Relaxed crystal structures

Sr3Sc2Ge3O12 (Ia-3d), relaxed in r2SCAN:
{"group": "Ia-3d", "cell": {"a": 12.809}, "sites": [["Sr", "24c", 0.125, 0, 0.25], ["Sc", "16a", 0, 0, 0], ["Ge", "24d", 0.375, 0, 0.25], ["O", "96h", 0.0385, 0.0483, 0.6534]]}

Tm3Sc2Al3O12 (Ia-3d), relaxed in r2SCAN:
{"group": "Ia-3d", "cell": {"a": 12.217}, "sites": [["Tm", "24c", 0.125, 0, 0.25], ["Sc", "16a", 0, 0, 0], ["Al", "24d", 0.375, 0, 0.25], ["O", "96h", 0.0304, 0.0585, 0.6574]]}

Y3Sc2Ga3O12 (Ia-3d), relaxed in r2SCAN:
{"group": "Ia-3d", "cell": {"a": 12.482}, "sites": [["Y", "24c", 0.125, 0, 0.25], ["Sc", "16a", 0, 0, 0], ["Ga", "24d", 0.375, 0, 0.25], ["O", "96h", 0.0282, 0.0586, 0.6546]]}

Ca3Sc2Ge3O12 (Ia-3d), relaxed in r2SCAN:
{"group": "Ia-3d", "cell": {"a": 12.511}, "sites": [["Ca", "24c", 0.125, 0, 0.25], ["Sc", "16a", 0, 0, 0], ["Ge", "24d", 0.375, 0, 0.25], ["O", "96h", 0.0349, 0.0528, 0.6552]]}

Tm3Al5O12 (Ia-3d), relaxed in r2SCAN:
{"group": "Ia-3d", "cell": {"a": 11.897}, "sites": [["Tm", "24c", 0.125, 0, 0.25], ["Al", "16a", 0, 0, 0], ["Al", "24d", 0.375, 0, 0.25], ["O", "96h", 0.0297, 0.0522, 0.6495]]}
